Relaxed structures from a DFT study of an N dangling bond (backed by two Si) near the interface of Si2N2O on Si(001)

They can include metastable forms and reference structures, such as a clean host or a free molecule. Learned potentials proposed many of the starting structures, and made any amorphous part.

A reaction's end (H9N50O25Si161, net moment 1 μB), relaxed in r2SCAN:
245
Lattice="11.5491 0 0 0 11.5491 0 -0.0578 0.2343 28.0609" pbc="T T T"
O 7.357 7.5 0.108
N 11.327 0.219 0.169
N 3.504 3.321 0.363
Si 9.486 3.917 0.704
Si 6.535 11.491 0.656
Si 5.884 7.652 0.842
Si 1.383 0.323 0.878
Si 5.099 3.699 0.91
Si 1.35 7.736 0.915
Si 9.7 0.091 0.972
Si 10.467 7.806 1.005
Si 2.077 4.013 1.129
Si 1.898 9.792 2.034
Si 5.821 1.817 2.116
Si 9.615 5.866 2.086
Si 5.959 9.654 2.101
Si 9.529 2.065 2.243
Si 5.582 5.722 2.172
Si 9.758 9.675 2.262
Si 1.68 2.078 2.41
Si 1.916 5.96 2.378
Si 7.635 5.817 3.442
Si 3.897 9.757 3.374
Si 3.814 1.913 3.483
Si 7.633 1.992 3.591
Si 11.466 5.769 3.604
Si 7.782 9.624 3.568
Si 0.099 9.746 3.617
Si 11.364 2.036 3.735
Si 3.83 5.926 3.686
Si 3.833 0.043 4.888
Si 3.835 3.88 4.872
Si 7.671 3.943 4.9
Si 7.684 7.705 4.912
Si 11.535 7.762 4.921
Si 3.867 7.895 4.915
Si 7.702 11.584 4.915
Si 11.518 0.074 5.015
Si 11.476 3.941 5.053
Si 1.932 0.075 6.297
Si 5.761 0.064 6.259
Si 1.931 3.894 6.273
Si 5.746 3.935 6.252
Si 9.542 3.934 6.339
Si 1.927 7.786 6.272
Si 5.771 7.805 6.297
Si 9.605 7.752 6.297
Si 9.583 11.597 6.336
Si 5.764 2.01 7.616
Si 1.942 5.83 7.615
Si 5.74 5.844 7.638
Si 1.927 1.998 7.657
Si 9.584 1.996 7.671
Si 9.592 5.843 7.691
Si 1.905 9.7 7.657
Si 5.768 9.725 7.665
Si 9.582 9.678 7.686
Si -0.015 2.005 8.999
Si 3.852 2.026 8.999
Si 7.661 2.009 9.02
Si 0.014 5.803 8.984
Si 3.828 5.82 9.015
Si 7.655 5.835 9.029
Si -0.014 9.695 9.021
Si 3.835 9.719 9.021
Si 7.664 9.724 9.056
Si 0.011 7.728 10.322
Si 3.833 7.759 10.333
Si -0.011 0.097 10.365
Si 3.843 0.128 10.369
Si 7.667 0.12 10.412
Si 0 3.904 10.4
Si 3.823 3.909 10.42
Si 7.668 3.907 10.417
Si 7.653 7.769 10.36
Si 9.622 7.733 11.641
Si 9.622 0.111 11.732
Si 1.919 0.171 11.725
Si 5.729 7.729 11.711
Si 1.924 7.765 11.694
Si 5.734 0.133 11.777
Si 1.9 3.905 11.817
Si 5.74 3.887 11.797
Si 9.62 3.899 11.767
Si 1.913 9.748 12.953
Si 5.704 9.681 12.99
Si 9.634 9.661 12.952
Si 5.757 5.822 13.12
Si 1.93 5.879 13.115
Si 9.584 5.865 13.063
Si 9.665 1.988 13.182
Si 1.897 2.004 13.263
Si 5.727 2.015 13.258
Si 7.679 9.545 14.214
Si 3.778 9.707 14.343
Si 0.013 9.836 14.288
Si 11.504 6.001 14.395
Si 7.742 1.946 14.533
Si 3.858 5.813 14.513
Si 7.688 5.781 14.476
Si 3.795 1.996 14.714
Si -0.022 2.05 14.699
Si 7.664 11.375 15.594
Si 3.785 7.814 15.724
Si 7.603 7.753 15.742
Si -0.014 8.007 15.672
Si 7.829 3.894 15.91
Si 0.011 4.201 15.856
Si 3.807 11.45 15.913
Si 11.45 11.506 15.947
Si 3.815 4.015 16.087
Si 9.565 8.231 16.913
Si 5.854 10.702 16.907
Si 1.864 7.879 17.096
Si 5.655 8.184 17.076
Si 5.901 3.68 17.233
Si 9.373 11.129 17.174
Si 9.747 4.429 17.329
Si 1.812 4.659 17.341
Si 1.839 11.117 17.279
O 9.294 1.02 17.995
N 1.7 6.319 18.033
N 1.914 9.456 17.987
N 9.107 9.599 18.046
N 6.095 2.205 18.255
H 10.101 3.355 18.279
O 5.319 7.271 18.433
O 1.515 3.511 18.488
Si 9.779 6.592 18.474
N 1.948 0.671 18.615
N 6.318 4.71 18.616
Si 6.163 0.508 18.738
N 8.265 7.166 19.084
Si 1.747 2.218 19.435
Si 5.505 5.983 19.437
Si 8.861 1.468 19.488
Si 6.66 3.279 19.499
Si 8.299 8.86 19.486
N 11.031 7.056 19.64
N 4.866 11.213 19.594
Si 3.332 0.349 19.738
Si 1.127 6.57 19.698
Si 1.67 9.464 19.704
N 7.511 0.489 19.87
H 7.906 6.684 19.905
O 6.813 9.397 19.913
N 3.39 2.06 19.979
N 8.26 3.032 19.955
N 4.118 5.14 20.008
O 0.087 9.664 20.024
O 10.144 1.177 20.431
N 2.115 7.92 20.351
N 2.535 10.63 20.619
Si 4.138 3.409 20.703
Si 10.853 8.414 20.723
O 5.738 3.141 20.834
N 1.346 5.321 20.784
O 6.284 6.483 20.832
Si 5.521 10.023 20.772
N 0.816 2.501 20.931
N 9.236 8.8 20.936
Si 3.007 5.483 21.253
N 4.732 8.593 21.445
Si 7.485 0.347 21.598
Si 10.854 2.075 21.587
Si 8.442 3.276 21.681
O 10.055 3.507 21.773
Si 1.346 3.908 21.79
Si 3.082 8.146 21.838
N 3.059 3.893 21.888
N 6.023 11.159 21.98
H 7.707 4.457 22.113
Si 5.919 7.455 22.121
O -0.023 8.186 22.184
Si 2.443 10.794 22.303
N 8.718 10.988 22.33
N 8.051 1.782 22.479
N 3.056 6.591 22.528
Si 8.684 9.305 22.479
O 3.633 0.193 22.715
N 7.173 8.495 22.725
O 1.079 11.463 22.804
N 2.576 9.268 23.017
N 10.753 1.437 23.209
Si 5.155 0.339 23.283
N 5.118 2.102 23.272
Si 9.144 0.722 23.402
H 6.005 2.567 23.432
N 0.802 4.259 23.427
N 5.391 6.365 23.469
H 6.718 8.941 23.528
Si 11.084 8.063 23.744
Si 0.817 1.101 23.88
O 7.943 6.056 23.881
N 10.519 6.485 23.924
N 9.736 9.128 23.906
N 2.193 2.142 23.958
Si 3.778 5.99 24.004
Si 3.877 2.612 24.289
Si 11.308 5.09 24.406
N 3.484 4.337 24.465
Si 6.522 5.922 24.622
H 5.274 8.635 24.583
Si 1.888 3.692 24.678
Si 2.123 9.386 24.669
H 5.327 9.379 24.701
Si 9.209 5.939 24.833
N 5.478 11.35 24.795
N 0.84 8.203 24.86
H 1.626 10.703 24.879
N 8.554 11.57 24.903
N 9.87 4.344 25.017
O 6.548 4.409 25.205
Si 9.204 10.027 25.276
O 0.547 0.744 25.447
N 3.215 6.856 25.396
N 0.693 5.506 25.846
O 6.449 6.995 25.848
Si 1.508 6.975 25.866
O 3.228 9.397 25.897
Si 5.406 0.887 26.016
N 4.141 2.069 25.955
O 8.083 9.168 26.099
N 6.855 1.931 26.184
N 1.635 3.225 26.346
O 8.949 6.69 26.254
O 10.412 10.479 26.292
Si 8.243 0.971 26.359
N 9.781 1.736 26.357
Si 9.753 3.43 26.446
Si 10.966 0.474 26.534
Si 6.864 3.589 26.595
Si 7.703 7.686 26.602
Si 3.506 7.998 26.669
Si 2.96 2.416 27.122
Si 0.798 4.411 27.246
N 8.362 3.894 27.364
N 1.967 7.593 27.423
O 5.409 11.687 27.498
O 5.786 4.239 27.579
N 10.784 3.994 27.695
O 4.696 8.064 27.731
H 10.011 8.191 27.656
O 2.414 1.008 27.795
N 8.141 0.263 28.011

A reaction's end (H9N50O25Si161, net moment 1 μB), relaxed in r2SCAN:
245
Lattice="11.5491 0 0 0 11.5491 0 -0.0578 0.2343 28.0609" pbc="T T T"
O 7.351 7.478 0.102
N 11.327 0.225 0.173
N 3.5 3.329 0.365
Si 9.493 3.914 0.725
Si 6.538 11.482 0.679
Si 1.382 0.326 0.897
Si 5.099 3.699 0.927
Si 5.887 7.633 0.864
Si 1.355 7.755 0.916
Si 9.701 0.094 0.989
Si 10.471 7.805 0.998
Si 2.074 4.018 1.145
Si 1.897 9.8 2.04
Si 5.816 1.81 2.108
Si 9.618 5.869 2.087
Si 5.961 9.642 2.103
Si 5.58 5.712 2.187
Si 9.527 2.061 2.252
Si 9.756 9.673 2.258
Si 1.671 2.08 2.415
Si 1.917 5.973 2.374
Si 7.639 5.814 3.449
Si 3.897 9.754 3.38
Si 3.808 1.915 3.486
Si 7.626 1.988 3.593
Si 11.469 5.772 3.605
Si 7.784 9.616 3.574
Si 0.093 9.744 3.62
Si 11.36 2.039 3.745
Si 3.824 5.927 3.695
Si 3.828 0.043 4.886
Si 3.833 3.879 4.871
Si 7.67 3.936 4.899
Si 7.681 7.702 4.917
Si 11.533 7.763 4.922
Si 3.866 7.895 4.919
Si 7.698 11.58 4.913
Si 11.512 0.072 5.015
Si 11.474 3.943 5.053
Si 1.926 0.07 6.297
Si 5.757 0.059 6.258
Si 1.928 3.893 6.273
Si 5.742 3.935 6.252
Si 9.539 3.934 6.341
Si 9.603 7.747 6.301
Si 1.924 7.784 6.276
Si 5.768 7.801 6.304
Si 9.578 11.593 6.337
Si 5.761 2.008 7.612
Si 1.94 5.825 7.615
Si 5.735 5.84 7.641
Si 1.923 1.995 7.654
Si 9.58 1.993 7.669
Si 9.587 5.838 7.693
Si 1.899 9.697 7.659
Si 5.763 9.723 7.667
Si 9.576 9.674 7.688
Si -0.019 1.999 8.998
Si 3.848 2.022 8.996
Si 7.657 2.005 9.017
Si 0.012 5.799 8.985
Si 3.823 5.816 9.017
Si 7.65 5.832 9.031
Si -0.019 9.69 9.023
Si 3.83 9.714 9.023
Si 7.658 9.72 9.058
Si 0.006 7.721 10.324
Si 3.827 7.753 10.335
Si -0.017 0.093 10.366
Si 3.838 0.126 10.369
Si 7.661 0.117 10.412
Si -0.003 3.898 10.4
Si 3.819 3.903 10.42
Si 7.663 3.901 10.416
Si 7.645 7.763 10.363
Si 9.616 7.727 11.639
Si 9.616 0.105 11.73
Si 1.914 0.164 11.725
Si 5.722 7.724 11.713
Si 1.919 7.758 11.697
Si 5.729 0.127 11.777
Si 1.896 3.897 11.818
Si 5.736 3.88 11.796
Si 9.614 3.892 11.766
Si 1.908 9.742 12.956
Si 5.697 9.675 12.991
Si 9.628 9.654 12.95
Si 5.75 5.814 13.12
Si 1.924 5.871 13.118
Si 9.578 5.859 13.062
Si 9.66 1.981 13.182
Si 1.891 1.996 13.265
Si 5.723 2.01 13.259
Si 7.671 9.541 14.208
Si 3.774 9.699 14.342
Si 0.003 9.825 14.283
Si 11.496 5.991 14.393
Si 7.737 1.938 14.531
Si 3.853 5.801 14.513
Si 7.681 5.775 14.474
Si -0.03 2.04 14.695
Si 3.791 1.986 14.711
Si 7.663 11.367 15.596
Si 7.602 7.748 15.736
Si 3.78 7.804 15.722
Si -0.017 7.997 15.67
Si 7.825 3.887 15.909
Si 0.004 4.19 15.854
Si 3.8 11.443 15.913
Si 11.442 11.493 15.944
Si 3.809 4.003 16.09
Si 9.561 8.22 16.91
Si 5.849 10.692 16.897
Si 1.859 7.867 17.085
Si 5.653 8.176 17.064
Si 5.898 3.67 17.227
Si 9.369 11.12 17.169
Si 9.741 4.418 17.328
Si 1.802 4.644 17.331
Si 1.83 11.107 17.261
O 9.29 1.009 18.003
N 1.693 6.305 18.033
N 1.912 9.447 17.984
N 9.105 9.59 18.053
N 6.087 2.194 18.264
H 10.084 3.349 18.29
O 5.318 7.267 18.433
O 1.495 3.506 18.495
Si 9.772 6.582 18.467
N 1.933 0.66 18.608
N 6.308 4.694 18.625
Si 6.159 0.496 18.727
N 8.262 7.155 19.095
Si 1.729 2.206 19.424
Si 5.501 5.976 19.424
Si 8.853 1.46 19.488
Si 6.644 3.265 19.506
Si 8.302 8.851 19.479
N 11.024 7.048 19.646
N 4.861 11.213 19.606
Si 3.32 0.344 19.714
Si 1.119 6.556 19.686
Si 1.663 9.456 19.689
N 7.502 0.478 19.877
H 7.914 6.675 19.92
O 6.817 9.386 19.932
N 3.374 2.052 19.97
N 8.244 3.018 19.969
N 4.107 5.136 20.001
O 0.085 9.66 20.031
N 2.109 7.911 20.345
O 10.126 1.169 20.448
N 2.527 10.629 20.612
Si 4.12 3.413 20.669
Si 10.851 8.405 20.721
O 5.713 3.121 20.846
N 1.34 5.313 20.788
O 6.271 6.471 20.83
Si 5.513 10.01 20.75
N 0.808 2.488 20.94
N 9.235 8.798 20.939
Si 3 5.473 21.249
N 4.727 8.587 21.433
Si 7.493 0.337 21.594
Si 10.846 2.069 21.594
Si 8.431 3.268 21.686
O 10.043 3.498 21.789
Si 1.342 3.9 21.788
Si 3.073 8.132 21.816
N 3.059 3.878 21.883
N 6.026 11.134 21.992
H 7.691 4.441 22.126
Si 5.911 7.447 22.107
O -0.025 8.193 22.189
Si 2.418 10.781 22.286
N 8.712 10.98 22.343
N 8.034 1.772 22.491
N 3.053 6.583 22.524
Si 8.689 9.295 22.48
N 7.183 8.463 22.734
O 3.61 11.726 22.737
O 1.07 11.438 22.833
N 2.578 9.259 22.997
Si 5.134 0.329 23.222
N 10.747 1.427 23.219
Si 9.133 0.72 23.413
N 5.158 2.043 23.381
H 6.039 2.537 23.433
N 0.801 4.254 23.434
N 5.385 6.363 23.46
H 6.79 8.801 23.617
Si 11.09 8.069 23.748
Si 0.808 1.091 23.893
O 7.944 6.054 23.869
N 10.525 6.492 23.935
N 9.732 9.126 23.917
N 2.194 2.129 23.968
Si 3.773 5.976 23.997
H 4.969 8.771 24.171
Si 3.865 2.61 24.305
Si 11.31 5.094 24.416
N 3.486 4.321 24.456
Si 6.525 5.952 24.615
Si 1.88 3.684 24.683
Si 2.163 9.366 24.654
Si 9.206 5.939 24.828
N 5.422 11.374 24.819
N 0.862 8.21 24.856
H 1.726 10.698 24.931
N 8.518 11.569 24.911
N 9.868 4.348 25.02
H 5.34 10.408 25.109
O 6.548 4.452 25.227
Si 9.201 10.035 25.283
N 3.211 6.812 25.404
O 0.557 0.721 25.456
O 6.433 7.09 25.784
O 3.383 9.335 25.794
N 0.684 5.515 25.859
Si 1.509 6.977 25.874
N 4.123 2.076 25.974
Si 5.414 0.976 26.082
O 8.067 9.187 26.103
N 6.859 1.954 26.162
O 8.92 6.686 26.244
N 9.787 1.74 26.337
N 1.626 3.23 26.347
O 10.408 10.489 26.287
Si 8.253 0.979 26.377
Si 10.972 0.477 26.549
Si 9.757 3.434 26.453
Si 6.872 3.621 26.608
Si 7.696 7.7 26.605
Si 3.531 7.959 26.665
Si 2.938 2.427 27.152
Si 0.795 4.417 27.262
N 8.366 3.889 27.372
N 1.978 7.644 27.403
O 5.444 11.651 27.466
O 5.777 4.242 27.583
H 10.013 8.188 27.647
N 10.784 3.991 27.699
O 4.71 8.04 27.732
O 2.41 1.005 27.796
N 8.139 0.28 28.011

A reaction's end (H9N50O25Si161, net moment 1 μB), relaxed in r2SCAN:
245
Lattice="11.5491 0 0 0 11.5491 0 -0.0578 0.2343 28.0609" pbc="T T T"
O 7.334 7.45 0.098
N 11.327 0.243 0.169
N 3.51 3.317 0.358
Si 9.496 3.911 0.705
Si 6.532 11.524 0.659
Si 1.387 0.336 0.872
Si 5.103 3.68 0.928
Si 5.877 7.578 0.866
Si 1.346 7.741 0.907
Si 9.695 0.102 0.96
Si 10.466 7.795 1.002
Si 2.083 4.013 1.119
Si 1.893 9.797 2.025
Si 9.626 5.856 2.093
Si 5.943 9.637 2.056
Si 5.828 1.813 2.151
Si 9.53 2.065 2.248
Si 5.609 5.681 2.221
Si 9.75 9.676 2.24
Si 1.687 2.083 2.408
Si 1.929 5.962 2.368
Si 3.896 9.752 3.36
Si 3.812 1.912 3.497
Si 7.659 5.797 3.467
Si 7.767 9.617 3.539
Si 7.644 1.993 3.61
Si 11.481 5.766 3.601
Si 0.089 9.745 3.603
Si 11.37 2.033 3.733
Si 3.832 5.917 3.695
Si 3.834 3.876 4.885
Si 7.685 3.934 4.926
Si 7.686 7.708 4.905
Si 11.537 7.762 4.913
Si 3.867 7.894 4.91
Si 3.832 11.582 4.886
Si 7.699 11.57 4.908
Si 11.516 0.069 5.01
Si 11.483 3.938 5.053
Si 1.929 0.067 6.295
Si 5.76 0.058 6.255
Si 1.93 3.889 6.281
Si 5.748 3.932 6.26
Si 1.926 7.786 6.268
Si 5.771 7.803 6.293
Si 9.606 7.753 6.291
Si 9.581 11.59 6.331
Si 9.556 3.929 6.352
Si 5.763 2.003 7.617
Si 1.94 5.83 7.614
Si 5.74 5.845 7.638
Si 1.925 1.989 7.658
Si 9.586 1.986 7.673
Si 9.593 5.845 7.69
Si 1.903 9.696 7.657
Si 5.767 9.722 7.664
Si 9.584 9.675 7.686
Si -0.015 1.998 9.002
Si 3.851 2.021 8.999
Si 7.661 2.006 9.019
Si 0.014 5.804 8.985
Si 3.827 5.82 9.014
Si 7.655 5.834 9.028
Si -0.015 9.692 9.022
Si 3.835 9.716 9.02
Si 7.664 9.722 9.054
Si 0.01 7.727 10.324
Si 3.83 7.758 10.333
Si -0.012 0.093 10.368
Si 3.841 0.124 10.369
Si 7.665 0.117 10.411
Si -0.002 3.901 10.398
Si 3.821 3.906 10.417
Si 7.665 3.905 10.415
Si 7.652 7.767 10.359
Si 9.62 7.732 11.64
Si 9.619 0.109 11.732
Si 1.918 0.169 11.727
Si 5.727 7.728 11.71
Si 1.922 7.764 11.695
Si 5.732 0.131 11.776
Si 1.897 3.904 11.816
Si 5.737 3.886 11.795
Si 9.617 3.898 11.765
Si 1.91 9.747 12.955
Si 5.7 9.68 12.989
Si 9.63 9.659 12.951
Si 5.753 5.821 13.118
Si 1.927 5.878 13.115
Si 9.579 5.864 13.061
Si 9.661 1.987 13.18
Si 1.894 2.003 13.263
Si 5.724 2.014 13.257
Si 7.673 9.545 14.212
Si 3.775 9.707 14.343
Si 0.007 9.835 14.287
Si 11.499 6 14.394
Si 7.738 1.944 14.532
Si 3.854 5.814 14.513
Si 7.684 5.781 14.475
Si -0.027 2.049 14.696
Si 3.792 1.996 14.713
Si 7.658 11.373 15.594
Si 3.78 7.815 15.725
Si 7.597 7.754 15.74
Si -0.021 8.006 15.671
Si 7.823 3.894 15.908
Si 0.006 4.2 15.852
Si 3.801 11.451 15.913
Si 11.442 11.505 15.946
Si 3.811 4.017 16.086
Si 9.557 8.231 16.912
Si 5.847 10.704 16.905
Si 1.856 7.881 17.094
Si 5.65 8.186 17.076
Si 5.897 3.685 17.234
Si 9.365 11.126 17.176
Si 9.741 4.426 17.325
Si 1.806 4.659 17.336
Si 1.83 11.117 17.276
O 9.283 1.018 17.995
N 1.691 6.319 18.027
N 1.902 9.458 17.987
N 9.102 9.596 18.051
N 6.089 2.21 18.255
H 10.094 3.353 18.277
O 5.317 7.275 18.434
O 1.509 3.509 18.482
Si 9.769 6.589 18.467
N 1.936 0.668 18.614
N 6.319 4.715 18.617
Si 6.153 0.512 18.736
N 8.256 7.161 19.082
Si 1.74 2.216 19.429
Si 5.505 5.988 19.438
Si 8.852 1.466 19.488
Si 6.657 3.282 19.499
Si 8.291 8.854 19.489
N 11.019 7.056 19.634
N 4.855 11.213 19.591
Si 3.321 0.347 19.736
Si 1.115 6.571 19.689
Si 1.653 9.468 19.703
N 7.498 0.492 19.871
H 7.906 6.679 19.907
O 6.807 9.398 19.909
N 3.384 2.057 19.971
N 8.256 3.031 19.957
N 4.114 5.141 19.999
O 0.069 9.662 20.027
N 2.104 7.921 20.341
O 10.135 1.172 20.428
N 2.52 10.634 20.624
Si 4.131 3.408 20.69
Si 10.84 8.407 20.724
O 5.731 3.145 20.832
N 1.333 5.318 20.77
O 6.279 6.491 20.838
Si 5.513 10.024 20.764
N 0.809 2.497 20.926
N 9.218 8.781 20.95
Si 2.995 5.479 21.236
N 4.721 8.595 21.43
Si 7.476 0.347 21.597
Si 10.85 2.069 21.582
Si 8.439 3.274 21.683
O 10.053 3.501 21.774
Si 1.333 3.909 21.781
Si 3.073 8.137 21.822
N 3.045 3.889 21.868
N 6.016 11.151 21.98
H 7.705 4.454 22.117
Si 5.902 7.469 22.122
O -0.019 8.173 22.174
Si 2.442 10.779 22.311
N 8.71 10.987 22.324
N 8.048 1.779 22.48
N 3.042 6.583 22.512
Si 8.672 9.306 22.49
O 3.63 11.721 22.741
N 7.136 8.528 22.75
O 1.075 11.417 22.842
N 2.59 9.251 23.012
N 10.756 1.425 23.2
Si 5.157 0.314 23.298
N 5.121 2.078 23.259
Si 9.144 0.716 23.397
H 6.006 2.547 23.41
N 0.793 4.268 23.424
N 5.366 6.395 23.465
H 6.66 9.04 23.502
Si 11.095 8.068 23.736
Si 0.816 1.09 23.875
N 2.186 2.138 23.927
O 7.93 6.076 23.851
N 10.512 6.495 23.932
N 9.75 9.136 23.894
Si 3.76 5.975 23.988
Si 3.872 2.605 24.253
N 3.484 4.321 24.423
Si 11.294 5.093 24.409
Si 6.514 5.994 24.614
Si 1.888 3.681 24.652
Si 2.193 9.363 24.675
Si 9.187 5.934 24.816
N 0.858 8.219 24.846
N 5.496 11.342 24.816
N 8.568 11.56 24.902
N 9.851 4.34 25.002
H 1.771 10.703 24.95
O 6.542 4.502 25.248
Si 9.259 10.034 25.279
O 0.575 0.753 25.448
N 3.177 6.779 25.404
O 6.43 7.146 25.766
O 3.375 9.285 25.838
N 4.135 2.088 25.921
N 0.643 5.522 25.86
Si 1.476 6.976 25.86
Si 5.417 0.936 25.997
N 6.877 1.971 26.123
O 8.221 9.157 26.162
H 5.776 9.799 26.201
Si 8.248 0.986 26.337
N 9.791 1.742 26.337
N 1.644 3.246 26.326
O 8.889 6.638 26.25
O 10.471 10.496 26.276
Si 9.753 3.435 26.44
Si 10.987 0.495 26.53
Si 6.875 3.618 26.593
Si 7.703 7.706 26.6
Si 3.509 7.899 26.676
H 5.885 9.516 26.883
Si 2.966 2.427 27.104
Si 0.796 4.416 27.238
N 8.37 3.89 27.371
N 1.932 7.616 27.401
O 5.381 0.306 27.531
O 5.799 4.222 27.605
H 10.019 8.138 27.647
N 10.79 3.981 27.693
O 2.405 1.023 27.776
O 4.611 7.808 27.826
N 8.132 0.293 27.996

A reaction's end (H9N50O25Si161, net moment 1 μB), relaxed in r2SCAN:
245
Lattice="11.5491 0 0 0 11.5491 0 -0.0578 0.2343 28.0609" pbc="T T T"
O 7.347 7.475 0.11
N 11.322 0.215 0.173
N 3.496 3.287 0.332
Si 9.495 3.903 0.741
Si 6.543 11.473 0.729
Si 1.379 0.297 0.914
Si 5.087 3.671 0.927
Si 5.878 7.626 0.877
Si 1.363 7.751 0.909
Si 9.705 0.083 1.016
Si 10.481 7.795 0.992
Si 2.086 3.994 1.146
Si 5.812 1.8 2.121
Si 9.623 5.863 2.081
Si 5.952 9.628 2.119
Si 1.894 9.782 2.052
Si 5.579 5.691 2.176
Si 9.532 2.055 2.26
Si 9.753 9.653 2.264
Si 1.675 2.062 2.416
Si 1.923 5.963 2.358
Si 7.638 5.808 3.435
Si 3.893 9.745 3.388
Si 3.806 1.913 3.495
Si 7.628 1.981 3.596
Si 11.475 5.769 3.596
Si 7.784 9.608 3.58
Si 0.09 9.73 3.629
Si 11.365 2.028 3.747
Si 3.825 5.918 3.69
Si 3.83 3.875 4.878
Si 7.668 3.936 4.896
Si 7.679 7.69 4.92
Si 11.534 7.75 4.931
Si 3.868 7.884 4.924
Si 3.828 11.584 4.893
Si 7.697 11.573 4.918
Si 11.513 0.064 5.02
Si 11.477 3.939 5.048
Si 1.927 0.064 6.304
Si 5.757 0.053 6.264
Si 1.925 3.891 6.278
Si 5.743 3.931 6.254
Si 9.541 3.929 6.336
Si 9.602 7.739 6.303
Si 1.927 7.775 6.28
Si 5.768 7.792 6.309
Si 9.577 11.587 6.34
Si 5.76 2.003 7.612
Si 1.937 5.821 7.619
Si 5.737 5.834 7.641
Si 1.921 1.991 7.656
Si 9.582 1.989 7.667
Si 9.587 5.832 7.691
Si 1.903 9.691 7.658
Si 5.761 9.715 7.667
Si 9.575 9.666 7.684
Si 3.848 2.018 8.997
Si 7.658 2 9.017
Si 11.529 1.996 9
Si 0.009 5.797 8.988
Si 3.823 5.811 9.019
Si 7.65 5.824 9.031
Si -0.019 9.684 9.02
Si 3.831 9.708 9.025
Si 7.659 9.712 9.056
Si 0.005 7.719 10.327
Si 3.827 7.748 10.337
Si -0.016 0.087 10.365
Si 3.837 0.12 10.369
Si 7.662 0.11 10.409
Si -0.004 3.895 10.402
Si 3.818 3.898 10.422
Si 7.664 3.896 10.418
Si 7.646 7.756 10.363
Si 9.615 7.722 11.641
Si 9.616 0.1 11.727
Si 1.914 0.162 11.723
Si 5.722 7.718 11.712
Si 1.918 7.754 11.697
Si 5.73 0.124 11.772
Si 1.895 3.894 11.816
Si 5.736 3.875 11.793
Si 9.615 3.888 11.766
Si 9.627 9.65 12.948
Si 1.907 9.74 12.953
Si 5.697 9.672 12.987
Si 5.75 5.808 13.118
Si 1.923 5.866 13.117
Si 9.581 5.854 13.063
Si 9.661 1.977 13.178
Si 1.89 1.993 13.262
Si 5.723 2.005 13.255
Si 7.67 9.539 14.206
Si 3.773 9.695 14.34
Si 0.003 9.819 14.28
Si 11.498 5.985 14.398
Si 7.737 1.938 14.528
Si 3.852 5.797 14.512
Si 7.681 5.771 14.473
Si -0.03 2.035 14.697
Si 3.791 1.984 14.709
Si 7.665 11.368 15.591
Si 7.601 7.744 15.732
Si 3.778 7.801 15.72
Si -0.016 7.994 15.672
Si 7.828 3.885 15.907
Si 0.004 4.18 15.857
Si 3.797 11.444 15.91
Si 11.442 11.488 15.941
Si 3.806 4 16.086
Si 9.558 8.22 16.905
Si 5.849 10.684 16.88
Si 1.861 7.864 17.085
Si 5.652 8.173 17.055
Si 5.897 3.669 17.213
Si 9.371 11.118 17.161
Si 9.742 4.418 17.329
Si 1.803 4.636 17.327
Si 1.828 11.1 17.255
O 9.298 1.009 18.005
N 1.692 6.299 18.036
N 1.919 9.447 17.998
N 9.102 9.592 18.058
N 6.08 2.19 18.265
H 10.079 3.361 18.31
O 5.317 7.272 18.438
O 1.504 3.501 18.506
Si 9.767 6.585 18.463
N 1.926 0.646 18.62
N 6.304 4.69 18.624
Si 6.158 0.49 18.702
N 8.262 7.155 19.111
Si 1.72 2.196 19.425
Si 5.497 5.974 19.413
Si 8.85 1.46 19.479
Si 6.635 3.262 19.501
Si 8.305 8.853 19.474
N 11.025 7.063 19.645
N 4.861 11.208 19.597
Si 3.32 0.341 19.701
Si 1.113 6.555 19.676
Si 1.677 9.461 19.698
N 7.498 0.472 19.866
H 7.921 6.677 19.939
N 3.367 2.039 19.985
N 8.233 3.011 19.975
N 4.1 5.131 19.992
O 6.822 9.378 19.969
O 0.106 9.677 20.066
N 2.112 7.907 20.344
O 10.103 1.159 20.466
N 2.558 10.635 20.643
Si 4.111 3.415 20.652
Si 10.855 8.413 20.722
Si 5.493 9.998 20.73
O 5.703 3.117 20.848
N 1.331 5.31 20.783
O 6.252 6.467 20.831
N 0.794 2.481 20.945
N 9.24 8.818 20.939
Si 2.991 5.466 21.237
N 4.721 8.592 21.451
Si 7.489 0.342 21.572
Si 10.832 2.063 21.601
Si 8.417 3.267 21.684
O 10.028 3.488 21.805
Si 1.333 3.898 21.782
Si 3.067 8.114 21.809
N 3.054 3.872 21.877
N 6.003 11.151 21.977
H 7.676 4.438 22.13
Si 5.903 7.443 22.107
O -0.035 8.181 22.195
Si 2.395 10.756 22.31
N 8.675 10.976 22.359
N 8.004 1.771 22.497
N 3.055 6.568 22.517
Si 8.681 9.288 22.477
N 7.181 8.442 22.76
O 1.055 11.44 22.834
N 2.536 9.223 22.984
O 3.578 11.623 22.966
Si 5.119 0.359 23.16
N 10.719 1.413 23.231
H 5.981 2.578 23.314
Si 9.102 0.72 23.419
N 5.131 2.036 23.376
N 0.791 4.261 23.423
N 5.38 6.374 23.467
H 6.933 8.562 23.741
Si 11.085 8.062 23.752
Si 0.785 1.088 23.899
O 7.939 6.048 23.875
N 9.723 9.126 23.916
N 2.159 2.142 23.954
Si 3.772 5.969 23.99
N 10.514 6.492 23.95
Si 3.817 2.603 24.285
Si 11.302 5.091 24.411
N 3.478 4.31 24.464
Si 6.517 5.946 24.616
Si 2.163 9.329 24.641
Si 1.853 3.704 24.698
Si 9.198 5.929 24.838
H 6.502 10.976 24.831
N 5.515 11.29 24.84
N 0.859 8.187 24.861
H 1.724 10.656 24.943
N 8.439 11.545 24.92
N 9.865 4.342 25.018
H 4.917 10.498 25.129
O 6.54 4.442 25.219
Si 9.189 10.021 25.285
N 3.216 6.804 25.395
O 0.563 0.695 25.457
O 3.471 9.318 25.704
N 0.719 5.478 25.841
O 6.428 7.088 25.781
N 4.073 1.99 25.936
Si 1.522 6.959 25.878
N 6.861 1.949 26.143
O 8.04 9.174 26.086
Si 5.422 1.026 26.157
N 9.788 1.725 26.302
N 1.604 3.189 26.344
O 8.909 6.674 26.253
O 10.389 10.498 26.269
Si 8.261 0.975 26.412
Si 9.757 3.425 26.45
Si 10.979 0.473 26.558
Si 6.877 3.628 26.607
Si 7.688 7.686 26.621
Si 3.556 7.961 26.644
Si 2.905 2.382 27.153
Si 0.797 4.389 27.274
N 8.365 3.868 27.366
N 1.999 7.674 27.38
O 5.457 11.643 27.476
O 5.754 4.202 27.565
H 10.008 8.195 27.644
N 10.778 3.978 27.692
O 4.73 8.057 27.71
O 2.397 0.955 27.785
N 8.138 0.282 28.022
